Relaxed structures from a DFT study of an adlayer of CH3O on Si-terminated TiSi(210) (axes b < c < a)

They can include metastable forms and reference structures, such as a clean host or a free molecule. Learned potentials proposed many of the starting structures, and made any amorphous part.

A slab (C3H9O3Si32Ti32), relaxed in rev-vdW-DF2 with the first 36 atoms held:
79
Lattice="10.9641 0 0 -4.5495 8.8918 0 0 0 27.5" pbc="T T F"
Si -0.157 1.901 6
Si 4.657 3.206 6
Si -2.432 6.347 6
Si 2.382 7.652 6
Ti 2.087 3.151 6.142
Ti 6.984 4.295 6.142
Ti -0.188 7.597 6.142
Ti 4.709 8.741 6.142
Ti 1.447 0.019 6.636
Ti 6.344 1.162 6.636
Ti -0.828 4.465 6.636
Ti 4.069 5.608 6.636
Si 3.774 1.107 6.778
Si 8.588 2.413 6.778
Si 1.499 5.553 6.778
Si 6.313 6.859 6.778
Si 8.401 0.67 8.426
Si 2.251 1.975 8.426
Si 6.126 5.116 8.426
Si -0.024 6.421 8.426
Ti -0.319 1.92 8.568
Ti 4.578 3.064 8.568
Ti -2.594 6.366 8.568
Ti 2.303 7.51 8.568
Ti 7.73 3.234 9.062
Ti 1.663 4.377 9.062
Ti 5.455 7.68 9.062
Ti -0.612 8.823 9.062
Si 6.182 1.181 9.204
Si -0.907 4.322 9.204
Si 3.907 5.627 9.204
Si -3.182 8.768 9.204
Si -0.155 0.744 10.852
Si 3.72 3.885 10.852
Si -2.43 5.19 10.852
Si 1.445 8.331 10.852
Ti 8.235 0.679 11.003
Ti 2.157 1.85 11.021
Ti 5.972 5.115 11.039
Ti -0.12 6.297 11.027
Ti 5.349 2.017 11.481
Ti -0.71 3.151 11.48
Ti 3.057 6.466 11.499
Ti -3.006 7.595 11.507
Si 5.365 7.566 11.607
Si 7.665 3.101 11.694
Si 1.52 4.405 11.691
Si -0.76 8.845 11.697
Ti -0.177 0.6 13.336
Ti -2.47 5.062 13.345
Ti 1.33 8.368 13.35
Ti 3.623 3.933 13.351
Si 1.322 2.728 13.473
Si 6.204 3.907 13.531
Si -0.963 7.167 13.492
Si 3.921 8.352 13.454
Ti 5.577 6.325 13.748
Ti 7.816 1.827 14.145
Si 5.175 1.855 14.081
Si -0.929 3.099 14.092
Ti 0.628 5.263 14.14
Ti 2.855 0.799 14.166
Si 3 6.304 14.159
Si -3.225 7.514 14.153
O 2.573 0.944 15.928
O 7.742 1.488 15.905
O 0.361 5.408 15.904
H 6.157 0.907 17.085
C 7.261 0.865 17.061
C 1.839 1.037 17.114
H 1.258 1.977 17.126
C -0.333 5.493 17.114
H -0.93 6.422 17.142
H 3.025 8.698 17.076
H 1.136 0.188 17.193
H -1.017 4.631 17.219
H 2.519 1.025 17.982
H 7.661 1.371 17.956
H 0.377 5.497 17.958

A slab (C4H12O4Si32Ti32), relaxed in rev-vdW-DF2 with the first 36 atoms held:
84
Lattice="10.9641 0 0 -4.5495 8.8918 0 0 0 27.5" pbc="T T F"
Si -0.157 1.901 6
Si 4.657 3.206 6
Si -2.432 6.347 6
Si 2.382 7.652 6
Ti 2.087 3.151 6.142
Ti 6.984 4.295 6.142
Ti -0.188 7.597 6.142
Ti 4.709 8.741 6.142
Ti 1.447 0.019 6.636
Ti 6.344 1.162 6.636
Ti -0.828 4.465 6.636
Ti 4.069 5.608 6.636
Si 3.774 1.107 6.778
Si 8.588 2.413 6.778
Si 1.499 5.553 6.778
Si 6.313 6.859 6.778
Si 8.401 0.67 8.426
Si 2.251 1.975 8.426
Si 6.126 5.116 8.426
Si -0.024 6.421 8.426
Ti -0.319 1.92 8.568
Ti 4.578 3.064 8.568
Ti -2.594 6.366 8.568
Ti 2.303 7.51 8.568
Ti 7.73 3.234 9.062
Ti 1.663 4.377 9.062
Ti 5.455 7.68 9.062
Ti -0.612 8.823 9.062
Si 6.182 1.181 9.204
Si -0.907 4.322 9.204
Si 3.907 5.627 9.204
Si -3.182 8.768 9.204
Si -0.155 0.744 10.852
Si 3.72 3.885 10.852
Si -2.43 5.19 10.852
Si 1.445 8.331 10.852
Ti 8.246 0.659 11.016
Ti 2.152 1.857 11.018
Ti 5.971 5.104 11.016
Ti -0.122 6.303 11.018
Ti 5.351 2.023 11.482
Ti -0.71 3.155 11.483
Ti 3.076 6.469 11.482
Ti -2.984 7.601 11.483
Si 7.672 3.093 11.689
Si 1.515 4.413 11.689
Si 5.397 7.539 11.689
Si -0.76 8.859 11.689
Ti -0.186 0.618 13.342
Ti 3.599 3.938 13.344
Ti -2.461 5.064 13.342
Ti 1.324 8.384 13.344
Si 1.31 2.737 13.475
Si 6.192 3.908 13.472
Si -0.965 7.183 13.475
Si 3.917 8.354 13.47
Si 5.16 1.877 14.091
Si -0.943 3.091 14.091
Si 2.885 6.323 14.09
Si -3.217 7.537 14.091
Ti 2.845 0.805 14.155
Ti 7.801 1.835 14.152
Ti 0.57 5.251 14.155
Ti 5.525 6.282 14.152
O 2.542 0.939 15.92
O 7.735 1.503 15.915
O 0.27 5.385 15.921
O 5.454 5.957 15.917
H 1.082 0.065 17.081
H 6.189 0.814 17.089
C 7.295 0.842 17.066
C 1.749 0.947 17.072
H 1.126 1.859 17.094
H 5.364 4.269 17.089
H -1.189 4.521 17.09
H 3.89 5.293 17.082
C 4.997 5.311 17.069
C -0.518 5.401 17.075
H -1.138 6.316 17.097
H 3.123 8.695 17.072
H 2.388 0.927 17.971
H 7.663 1.363 17.966
H 0.124 5.382 17.972
H 5.361 5.837 17.968

A slab (C4H12O4Si32Ti32), relaxed in rev-vdW-DF2 with the first 36 atoms held:
84
Lattice="10.9641 0 0 -4.5495 8.8918 0 0 0 27.5" pbc="T T F"
Si -0.157 1.901 6
Si 4.657 3.206 6
Si -2.432 6.347 6
Si 2.382 7.652 6
Ti 2.087 3.151 6.142
Ti 6.984 4.295 6.142
Ti -0.188 7.597 6.142
Ti 4.709 8.741 6.142
Ti 1.447 0.019 6.636
Ti 6.344 1.162 6.636
Ti -0.828 4.465 6.636
Ti 4.069 5.608 6.636
Si 3.774 1.107 6.778
Si 8.588 2.413 6.778
Si 1.499 5.553 6.778
Si 6.313 6.859 6.778
Si 8.401 0.67 8.426
Si 2.251 1.975 8.426
Si 6.126 5.116 8.426
Si -0.024 6.421 8.426
Ti -0.319 1.92 8.568
Ti 4.578 3.064 8.568
Ti -2.594 6.366 8.568
Ti 2.303 7.51 8.568
Ti 7.73 3.234 9.062
Ti 1.663 4.377 9.062
Ti 5.455 7.68 9.062
Ti -0.612 8.823 9.062
Si 6.182 1.181 9.204
Si -0.907 4.322 9.204
Si 3.907 5.627 9.204
Si -3.182 8.768 9.204
Si -0.155 0.744 10.852
Si 3.72 3.885 10.852
Si -2.43 5.19 10.852
Si 1.445 8.331 10.852
Ti 8.246 0.659 11.016
Ti 2.152 1.858 11.018
Ti 5.971 5.105 11.016
Ti -0.122 6.303 11.018
Ti 5.351 2.023 11.482
Ti -0.709 3.155 11.483
Ti 3.076 6.47 11.482
Ti -2.984 7.601 11.483
Si 7.672 3.093 11.689
Si 1.515 4.413 11.689
Si 5.397 7.539 11.689
Si -0.76 8.859 11.689
Ti -0.186 0.619 13.342
Ti 3.599 3.938 13.344
Ti -2.461 5.064 13.342
Ti 1.324 8.384 13.344
Si 1.31 2.737 13.475
Si 6.192 3.908 13.471
Si -0.965 7.183 13.475
Si 3.918 8.354 13.471
Si 5.16 1.877 14.09
Si -0.942 3.092 14.091
Si 2.885 6.323 14.09
Si -3.217 7.537 14.091
Ti 2.845 0.806 14.155
Ti 7.801 1.836 14.152
Ti 0.57 5.252 14.155
Ti 5.526 6.282 14.152
O 2.544 0.943 15.92
O 7.734 1.507 15.916
O 0.267 5.391 15.92
O 5.461 5.95 15.915
H 1.077 0.092 17.089
H 6.186 0.814 17.085
C 7.292 0.852 17.068
C 1.754 0.966 17.073
H 1.142 1.886 17.094
H 5.391 4.247 17.067
H -1.194 4.535 17.093
H 3.915 5.268 17.094
C 5.02 5.288 17.066
C -0.526 5.417 17.07
H -1.149 6.33 17.079
H 3.129 8.708 17.086
H 2.396 0.943 17.971
H 7.649 1.383 17.967
H 0.112 5.411 17.971
H 5.395 5.803 17.966

A slab (C4H12O4Si32Ti32), relaxed in rev-vdW-DF2 with the first 36 atoms held:
84
Lattice="10.9641 0 0 -4.5495 8.8918 0 0 0 27.5" pbc="T T F"
Si -0.157 1.901 6
Si 4.657 3.206 6
Si -2.432 6.347 6
Si 2.382 7.652 6
Ti 2.087 3.151 6.142
Ti 6.984 4.295 6.142
Ti -0.188 7.597 6.142
Ti 4.709 8.741 6.142
Ti 1.447 0.019 6.636
Ti 6.344 1.162 6.636
Ti -0.828 4.465 6.636
Ti 4.069 5.608 6.636
Si 3.774 1.107 6.778
Si 8.588 2.413 6.778
Si 1.499 5.553 6.778
Si 6.313 6.859 6.778
Si 8.401 0.67 8.426
Si 2.251 1.975 8.426
Si 6.126 5.116 8.426
Si -0.024 6.421 8.426
Ti -0.319 1.92 8.568
Ti 4.578 3.064 8.568
Ti -2.594 6.366 8.568
Ti 2.303 7.51 8.568
Ti 7.73 3.234 9.062
Ti 1.663 4.377 9.062
Ti 5.455 7.68 9.062
Ti -0.612 8.823 9.062
Si 6.182 1.181 9.204
Si -0.907 4.322 9.204
Si 3.907 5.627 9.204
Si -3.182 8.768 9.204
Si -0.155 0.744 10.852
Si 3.72 3.885 10.852
Si -2.43 5.19 10.852
Si 1.445 8.331 10.852
Ti 8.246 0.659 11.016
Ti 2.152 1.858 11.018
Ti 5.971 5.105 11.016
Ti -0.122 6.303 11.018
Ti 5.351 2.023 11.482
Ti -0.71 3.155 11.483
Ti 3.076 6.469 11.482
Ti -2.984 7.601 11.483
Si 7.672 3.093 11.689
Si 1.515 4.413 11.689
Si 5.397 7.539 11.689
Si -0.76 8.859 11.689
Ti -0.186 0.619 13.342
Ti 3.599 3.938 13.344
Ti -2.461 5.064 13.342
Ti 1.324 8.383 13.344
Si 1.31 2.737 13.475
Si 6.192 3.907 13.47
Si -0.965 7.183 13.475
Si 3.918 8.354 13.471
Si 5.16 1.877 14.09
Si -0.942 3.091 14.091
Si 2.885 6.323 14.091
Si -3.217 7.537 14.091
Ti 2.844 0.806 14.156
Ti 7.801 1.836 14.152
Ti 0.57 5.252 14.155
Ti 5.526 6.281 14.152
O 2.543 0.944 15.92
O 7.734 1.506 15.916
O 0.269 5.389 15.92
O 5.462 5.946 15.915
H 1.072 0.097 17.087
H 6.184 0.822 17.088
C 7.29 0.847 17.066
C 1.751 0.971 17.072
H 1.139 1.891 17.089
H 5.411 4.242 17.066
H -1.192 4.531 17.092
H 3.92 5.242 17.086
C 5.026 5.278 17.063
C -0.522 5.411 17.073
H -1.143 6.325 17.087
H 3.115 8.699 17.075
H 2.389 0.948 17.971
H 7.658 1.368 17.966
H 0.118 5.398 17.971
H 5.389 5.798 17.965

A slab (C4H12O4Si32Ti32), relaxed in rev-vdW-DF2 with the first 36 atoms held:
84
Lattice="10.9641 0 0 -4.5495 8.8918 0 0 0 27.5" pbc="T T F"
Si -0.157 1.901 6
Si 4.657 3.206 6
Si -2.432 6.347 6
Si 2.382 7.652 6
Ti 2.087 3.151 6.142
Ti 6.984 4.295 6.142
Ti -0.188 7.597 6.142
Ti 4.709 8.741 6.142
Ti 1.447 0.019 6.636
Ti 6.344 1.162 6.636
Ti -0.828 4.465 6.636
Ti 4.069 5.608 6.636
Si 3.774 1.107 6.778
Si 8.588 2.413 6.778
Si 1.499 5.553 6.778
Si 6.313 6.859 6.778
Si 8.401 0.67 8.426
Si 2.251 1.975 8.426
Si 6.126 5.116 8.426
Si -0.024 6.421 8.426
Ti -0.319 1.92 8.568
Ti 4.578 3.064 8.568
Ti -2.594 6.366 8.568
Ti 2.303 7.51 8.568
Ti 7.73 3.234 9.062
Ti 1.663 4.377 9.062
Ti 5.455 7.68 9.062
Ti -0.612 8.823 9.062
Si 6.182 1.181 9.204
Si -0.907 4.322 9.204
Si 3.907 5.627 9.204
Si -3.182 8.768 9.204
Si -0.155 0.744 10.852
Si 3.72 3.885 10.852
Si -2.43 5.19 10.852
Si 1.445 8.331 10.852
Ti 8.246 0.659 11.016
Ti 2.152 1.858 11.018
Ti 5.971 5.105 11.016
Ti -0.122 6.303 11.018
Ti 5.351 2.024 11.482
Ti -0.709 3.155 11.483
Ti 3.076 6.47 11.482
Ti -2.984 7.601 11.482
Si 7.672 3.093 11.689
Si 1.515 4.413 11.69
Si 5.397 7.539 11.689
Si -0.76 8.859 11.689
Ti -0.186 0.619 13.342
Ti 3.599 3.938 13.344
Ti -2.461 5.064 13.341
Ti 1.324 8.384 13.344
Si 1.31 2.737 13.477
Si 6.192 3.908 13.47
Si -0.965 7.183 13.473
Si 3.918 8.354 13.472
Si 5.16 1.877 14.09
Si -0.942 3.092 14.092
Si 2.885 6.323 14.091
Si -3.218 7.537 14.09
Ti 2.845 0.805 14.155
Ti 7.801 1.837 14.152
Ti 0.569 5.254 14.155
Ti 5.526 6.281 14.152
O 2.548 0.935 15.921
O 7.731 1.513 15.916
O 0.259 5.405 15.918
O 5.463 5.946 15.915
H 1.095 0.064 17.092
H 6.175 0.845 17.089
C 1.763 0.945 17.078
C 7.28 0.866 17.071
H 1.142 1.858 17.106
H 5.409 4.241 17.065
H -1.232 4.592 17.084
H 3.921 5.246 17.088
C 5.027 5.278 17.063
C -0.546 5.459 17.059
H -1.15 6.385 17.052
H 3.103 8.718 17.091
H 2.408 0.923 17.973
H 7.646 1.394 17.968
H 0.082 5.449 17.966
H 5.394 5.797 17.965

A slab (C6H18O6Si32Ti32), relaxed in rev-vdW-DF2 with the first 36 atoms held:
94
Lattice="10.9641 0 0 -4.5495 8.8918 0 0 0 27.5" pbc="T T F"
Si -0.157 1.901 6
Si 4.657 3.206 6
Si -2.432 6.347 6
Si 2.382 7.652 6
Ti 2.087 3.151 6.142
Ti 6.984 4.295 6.142
Ti -0.188 7.597 6.142
Ti 4.709 8.741 6.142
Ti 1.447 0.019 6.636
Ti 6.344 1.162 6.636
Ti -0.828 4.465 6.636
Ti 4.069 5.608 6.636
Si 3.774 1.107 6.778
Si 8.588 2.413 6.778
Si 1.499 5.553 6.778
Si 6.313 6.859 6.778
Si 8.401 0.67 8.426
Si 2.251 1.975 8.426
Si 6.126 5.116 8.426
Si -0.024 6.421 8.426
Ti -0.319 1.92 8.568
Ti 4.578 3.064 8.568
Ti -2.594 6.366 8.568
Ti 2.303 7.51 8.568
Ti 7.73 3.234 9.062
Ti 1.663 4.377 9.062
Ti 5.455 7.68 9.062
Ti -0.612 8.823 9.062
Si 6.182 1.181 9.204
Si -0.907 4.322 9.204
Si 3.907 5.627 9.204
Si -3.182 8.768 9.204
Si -0.155 0.744 10.852
Si 3.72 3.885 10.852
Si -2.43 5.19 10.852
Si 1.445 8.331 10.852
Ti 8.246 0.68 10.994
Ti 2.169 1.843 10.983
Ti 5.97 5.1 11.018
Ti -0.111 6.293 11.028
Ti 5.353 2.024 11.474
Ti -0.716 3.147 11.46
Ti -2.983 7.598 11.486
Ti 3.035 6.451 11.605
Si 7.667 3.1 11.69
Si 1.503 4.394 11.693
Si 5.385 7.53 11.689
Si -0.752 8.854 11.679
Ti -0.149 0.604 13.324
Ti -2.454 5.048 13.337
Si 1.299 2.652 13.374
Ti 3.583 3.868 13.358
Si -0.967 7.165 13.433
Ti 1.34 8.394 13.362
Si 3.974 8.471 13.412
Si 6.173 3.925 13.472
Ti 2.87 0.802 14.149
Si 5.172 1.863 14.079
Ti 7.811 1.908 14.146
Si -0.901 3.072 14.067
Ti 0.617 5.212 14.15
Ti 5.613 6.348 14.148
Si -3.171 7.563 14.102
Si 3.099 6.365 14.188
O 2.621 4.807 15.058
O 1.833 7.236 15.077
O 2.558 0.962 15.937
O 0.037 5.317 15.917
O 7.659 1.932 15.954
O 5.643 6.192 15.957
H -1.987 5.623 16.262
H 3.046 3.274 16.38
C 2.897 4.362 16.413
C 1.871 7.698 16.445
H 0.99 8.335 16.602
H 2.791 8.284 16.594
C -1.091 5.159 16.727
H 0.813 0.214 16.753
H 3.811 4.859 16.763
H -1.311 4.087 16.895
C 1.643 0.905 16.993
H 5.928 2.236 17.033
H 2.03 4.613 17.037
H 1.831 6.834 17.12
H 1.209 1.905 17.182
C 7.03 2.263 17.152
C 6.035 6.361 17.282
H 7.07 6.747 17.33
H 7.32 3.281 17.471
H -0.925 5.647 17.707
H 5.993 5.398 17.825
H 5.372 7.082 17.796
H 2.143 0.558 17.916
H 7.319 1.554 17.95

A slab (C6H18O6Si32Ti32), relaxed in rev-vdW-DF2 with the first 36 atoms held:
94
Lattice="10.9641 0 0 -4.5495 8.8918 0 0 0 27.5" pbc="T T F"
Si -0.157 1.901 6
Si 4.657 3.206 6
Si -2.432 6.347 6
Si 2.382 7.652 6
Ti 2.087 3.151 6.142
Ti 6.984 4.295 6.142
Ti -0.188 7.597 6.142
Ti 4.709 8.741 6.142
Ti 1.447 0.019 6.636
Ti 6.344 1.162 6.636
Ti -0.828 4.465 6.636
Ti 4.069 5.608 6.636
Si 3.774 1.107 6.778
Si 8.588 2.413 6.778
Si 1.499 5.553 6.778
Si 6.313 6.859 6.778
Si 8.401 0.67 8.426
Si 2.251 1.975 8.426
Si 6.126 5.116 8.426
Si -0.024 6.421 8.426
Ti -0.319 1.92 8.568
Ti 4.578 3.064 8.568
Ti -2.594 6.366 8.568
Ti 2.303 7.51 8.568
Ti 7.73 3.234 9.062
Ti 1.663 4.377 9.062
Ti 5.455 7.68 9.062
Ti -0.612 8.823 9.062
Si 6.182 1.181 9.204
Si -0.907 4.322 9.204
Si 3.907 5.627 9.204
Si -3.182 8.768 9.204
Si -0.155 0.744 10.852
Si 3.72 3.885 10.852
Si -2.43 5.19 10.852
Si 1.445 8.331 10.852
Ti 8.235 0.696 10.976
Ti 2.172 1.841 10.988
Ti 5.97 5.103 11.022
Ti -0.116 6.285 11.035
Ti 5.342 2.016 11.472
Ti -0.724 3.142 11.461
Ti -3.002 7.596 11.503
Si 5.356 7.543 11.59
Si 7.653 3.102 11.688
Si 1.498 4.383 11.699
Si -0.76 8.844 11.682
Ti 3.016 6.432 11.794
Ti -0.161 0.569 13.315
Ti -2.479 5.033 13.337
Si 3.938 8.488 13.307
Si 1.289 2.635 13.378
Ti 3.568 3.887 13.361
Si -0.975 7.146 13.447
Ti 1.327 8.38 13.387
Si 6.161 3.927 13.493
Ti 5.629 6.386 13.797
Ti 2.868 0.776 14.148
Si 5.156 1.857 14.073
Ti 7.789 1.893 14.13
Si -0.921 3.051 14.065
Ti 0.592 5.181 14.123
Si -3.193 7.514 14.151
Si 3.119 6.378 14.423
O 2.633 4.795 15.093
O 1.857 7.308 15.19
O 4.489 6.491 15.557
O 0.05 5.298 15.896
O 2.644 0.818 15.953
O 7.648 1.908 15.954
H 4.453 8.468 16.269
H 2.611 3.176 16.371
C 2.804 4.255 16.43
H -1.898 5.724 16.461
C 1.508 7.724 16.528
H 0.425 7.907 16.541
C 4.736 7.455 16.599
H 3.839 4.439 16.75
C -1.013 5.14 16.789
H 5.811 7.438 16.822
H 2.05 8.652 16.754
H -1.315 4.077 16.86
H 5.917 2.225 17.032
C 1.955 0.56 17.137
C 7.01 2.401 17.093
H 2.079 4.736 17.099
H 1.014 1.142 17.174
H 7.175 3.49 17.192
H 1.757 6.933 17.247
H -2.85 8.377 17.209
H 4.162 7.17 17.495
H -0.719 5.493 17.797
H 2.575 0.833 18.011
H 7.401 1.905 18.001

A slab (C6H18O6Si32Ti32), relaxed in rev-vdW-DF2 with the first 36 atoms held:
94
Lattice="10.9641 0 0 -4.5495 8.8918 0 0 0 27.5" pbc="T T F"
Si -0.157 1.901 6
Si 4.657 3.206 6
Si -2.432 6.347 6
Si 2.382 7.652 6
Ti 2.087 3.151 6.142
Ti 6.984 4.295 6.142
Ti -0.188 7.597 6.142
Ti 4.709 8.741 6.142
Ti 1.447 0.019 6.636
Ti 6.344 1.162 6.636
Ti -0.828 4.465 6.636
Ti 4.069 5.608 6.636
Si 3.774 1.107 6.778
Si 8.588 2.413 6.778
Si 1.499 5.553 6.778
Si 6.313 6.859 6.778
Si 8.401 0.67 8.426
Si 2.251 1.975 8.426
Si 6.126 5.116 8.426
Si -0.024 6.421 8.426
Ti -0.319 1.92 8.568
Ti 4.578 3.064 8.568
Ti -2.594 6.366 8.568
Ti 2.303 7.51 8.568
Ti 7.73 3.234 9.062
Ti 1.663 4.377 9.062
Ti 5.455 7.68 9.062
Ti -0.612 8.823 9.062
Si 6.182 1.181 9.204
Si -0.907 4.322 9.204
Si 3.907 5.627 9.204
Si -3.182 8.768 9.204
Si -0.155 0.744 10.852
Si 3.72 3.885 10.852
Si -2.43 5.19 10.852
Si 1.445 8.331 10.852
Ti 8.246 0.68 10.994
Ti 2.169 1.843 10.983
Ti 5.97 5.1 11.018
Ti -0.111 6.292 11.028
Ti 5.353 2.024 11.474
Ti -0.716 3.147 11.46
Ti -2.983 7.598 11.486
Ti 3.035 6.451 11.605
Si 7.668 3.1 11.69
Si 1.503 4.393 11.693
Si 5.385 7.53 11.689
Si -0.752 8.854 11.679
Ti -0.149 0.604 13.324
Ti -2.454 5.048 13.337
Si 1.3 2.652 13.376
Ti 3.583 3.869 13.358
Si -0.967 7.165 13.433
Ti 1.34 8.394 13.362
Si 3.975 8.472 13.412
Si 6.173 3.925 13.472
Ti 2.873 0.801 14.15
Si 5.172 1.864 14.078
Ti 7.812 1.909 14.146
Si -0.901 3.072 14.067
Ti 0.616 5.212 14.149
Ti 5.612 6.349 14.146
Si -3.171 7.563 14.102
Si 3.098 6.367 14.188
O 2.62 4.809 15.057
O 1.836 7.24 15.08
O 2.576 0.948 15.942
O 0.036 5.321 15.916
O 7.656 1.935 15.953
O 5.637 6.195 15.957
H -1.988 5.618 16.265
H 3.032 3.27 16.377
C 2.893 4.359 16.411
C 1.879 7.703 16.447
H 0.998 8.339 16.607
H 2.799 8.291 16.592
H 0.802 0.255 16.744
C -1.089 5.16 16.729
H 3.812 4.848 16.761
H -1.304 4.088 16.903
C 1.686 0.861 17.017
H 5.922 2.241 17.026
H 2.028 4.618 17.037
C 7.023 2.272 17.147
H 1.843 6.84 17.123
H 1.334 1.868 17.309
C 6.024 6.376 17.28
H 7.06 6.761 17.329
H 7.31 3.293 17.461
H -0.924 5.654 17.707
H 5.979 5.419 17.833
H 5.361 7.103 17.786
H 2.183 0.396 17.889
H 7.312 1.569 17.951

A slab (C6H18O6Si32Ti32), relaxed in rev-vdW-DF2 with the first 36 atoms held:
94
Lattice="10.9641 0 0 -4.5495 8.8918 0 0 0 27.5" pbc="T T F"
Si -0.157 1.901 6
Si 4.657 3.206 6
Si -2.432 6.347 6
Si 2.382 7.652 6
Ti 2.087 3.151 6.142
Ti 6.984 4.295 6.142
Ti -0.188 7.597 6.142
Ti 4.709 8.741 6.142
Ti 1.447 0.019 6.636
Ti 6.344 1.162 6.636
Ti -0.828 4.465 6.636
Ti 4.069 5.608 6.636
Si 3.774 1.107 6.778
Si 8.588 2.413 6.778
Si 1.499 5.553 6.778
Si 6.313 6.859 6.778
Si 8.401 0.67 8.426
Si 2.251 1.975 8.426
Si 6.126 5.116 8.426
Si -0.024 6.421 8.426
Ti -0.319 1.92 8.568
Ti 4.578 3.064 8.568
Ti -2.594 6.366 8.568
Ti 2.303 7.51 8.568
Ti 7.73 3.234 9.062
Ti 1.663 4.377 9.062
Ti 5.455 7.68 9.062
Ti -0.612 8.823 9.062
Si 6.182 1.181 9.204
Si -0.907 4.322 9.204
Si 3.907 5.627 9.204
Si -3.182 8.768 9.204
Si -0.155 0.744 10.852
Si 3.72 3.885 10.852
Si -2.43 5.19 10.852
Si 1.445 8.331 10.852
Ti 8.244 0.689 11.008
Ti 2.174 1.831 10.981
Ti 5.967 5.107 11.023
Ti -0.103 6.289 11.032
Ti 5.342 2.019 11.479
Ti -0.732 3.154 11.495
Ti -2.996 7.597 11.491
Si 1.509 4.381 11.643
Ti 3.041 6.453 11.588
Si 7.659 3.103 11.692
Si 5.372 7.537 11.701
Si -0.753 8.839 11.672
Ti -0.169 0.607 13.341
Si 1.323 2.611 13.327
Ti 3.577 3.864 13.349
Ti -2.487 5.069 13.314
Ti 1.312 8.365 13.337
Si -0.976 7.137 13.428
Si 3.94 8.472 13.439
Si 6.173 3.929 13.491
Ti 0.762 5.226 13.908
Ti 2.912 0.783 14.139
Si 5.227 1.854 14.107
Si -3.182 7.575 14.106
Ti 7.876 1.932 14.179
Si -0.848 3.153 14.197
Ti 5.609 6.347 14.17
Si 3.103 6.357 14.209
O 2.594 4.759 15.041
O 1.65 7.066 15.044
O -0.132 4.122 15.565
O 2.716 0.834 15.95
O 8.1 1.619 15.969
H -1.851 5.246 16.047
O 5.69 6.061 15.969
H 2.812 3.187 16.367
C 2.793 4.285 16.394
C 1.534 7.594 16.391
C -1.019 4.702 16.532
H 2.096 8.537 16.45
H 0.467 7.792 16.571
H 9.098 0.013 16.808
H 3.756 4.673 16.755
H 9.944 1.58 16.913
C 8.946 1.1 16.956
H 1.965 4.629 17.029
H -3.278 8.663 16.97
C 2.032 0.56 17.133
H 6.564 4.61 17.141
H -0.448 5.421 17.141
H 1.925 6.863 17.113
H -1.433 3.915 17.181
C 6.321 5.69 17.153
H 7.262 6.26 17.283
H 1.515 1.467 17.501
H 2.734 0.222 17.918
H 8.513 1.267 17.959
H 5.67 5.896 18.024

A slab (C8H24O8Si32Ti32), relaxed in rev-vdW-DF2 with the first 36 atoms held:
104
Lattice="10.9641 0 0 -4.5495 8.8918 0 0 0 27.5" pbc="T T F"
Si -0.157 1.901 6
Si 4.657 3.206 6
Si -2.432 6.347 6
Si 2.382 7.652 6
Ti 2.087 3.151 6.142
Ti 6.984 4.295 6.142
Ti -0.188 7.597 6.142
Ti 4.709 8.741 6.142
Ti 1.447 0.019 6.636
Ti 6.344 1.162 6.636
Ti -0.828 4.465 6.636
Ti 4.069 5.608 6.636
Si 3.774 1.107 6.778
Si 8.588 2.413 6.778
Si 1.499 5.553 6.778
Si 6.313 6.859 6.778
Si 8.401 0.67 8.426
Si 2.251 1.975 8.426
Si 6.126 5.116 8.426
Si -0.024 6.421 8.426
Ti -0.319 1.92 8.568
Ti 4.578 3.064 8.568
Ti -2.594 6.366 8.568
Ti 2.303 7.51 8.568
Ti 7.73 3.234 9.062
Ti 1.663 4.377 9.062
Ti 5.455 7.68 9.062
Ti -0.612 8.823 9.062
Si 6.182 1.181 9.204
Si -0.907 4.322 9.204
Si 3.907 5.627 9.204
Si -3.182 8.768 9.204
Si -0.155 0.744 10.852
Si 3.72 3.885 10.852
Si -2.43 5.19 10.852
Si 1.445 8.331 10.852
Ti 8.241 0.69 10.97
Ti 2.164 1.847 10.988
Ti 5.981 5.115 11.014
Ti -0.123 6.295 11.027
Ti 5.327 1.993 11.444
Ti -0.728 3.146 11.426
Ti -2.988 7.591 11.459
Si 5.386 7.546 11.637
Si 7.667 3.085 11.659
Si 1.485 4.4 11.691
Ti 3.042 6.423 11.745
Si -0.773 8.845 11.675
Si 6.065 3.816 13.292
Ti 3.552 3.859 13.338
Si 3.882 8.46 13.277
Si 1.25 2.68 13.355
Ti 8.327 5.087 13.44
Si -0.979 7.131 13.447
Ti 1.301 8.353 13.357
Ti -0.277 0.648 13.637
Si -1.013 3.268 13.949
Ti 5.752 6.339 13.877
Si -3.149 7.712 14.008
Ti 2.905 0.84 14.119
Si 5.191 1.831 14.09
Ti 7.772 1.903 14.133
Ti 0.645 5.199 14.163
Si 3.192 6.358 14.391
O 2.739 4.757 15.068
O 7.064 5.298 15.091
O 1.796 7.174 15.102
O -0.362 0.878 15.445
O 4.458 6.512 15.602
O 2.878 0.891 15.94
O 7.733 1.859 15.965
O 0.251 5.162 15.983
C 2.945 4.244 16.402
C 1.397 7.629 16.415
H 0.301 7.652 16.426
H 4.138 8.44 16.353
H 2.433 3.275 16.456
C 7.245 5.418 16.483
H 4.024 4.11 16.563
H 1.802 8.636 16.558
C -0.062 1.275 16.733
H 0.57 2.181 16.723
H -3.246 6.391 16.732
C 4.551 7.47 16.665
H 7.896 4.609 16.834
H -1.154 3.962 16.898
H 5.609 7.605 16.916
H 6.273 5.347 17
C -0.424 4.764 17.122
H 2.522 4.939 17.137
H 1.755 6.942 17.192
H 0.492 0.475 17.261
C 3.24 0.798 17.273
H 9.976 1.498 17.294
C 7.258 2.024 17.259
H 6.204 2.367 17.254
H 4.311 1.048 17.41
H 4.013 7.082 17.547
H -0.968 5.616 17.576
H -1.481 8.664 17.658
H 7.312 1.076 17.83
H 7.859 2.771 17.812
H 2.646 1.493 17.898
H 0.282 4.372 17.885
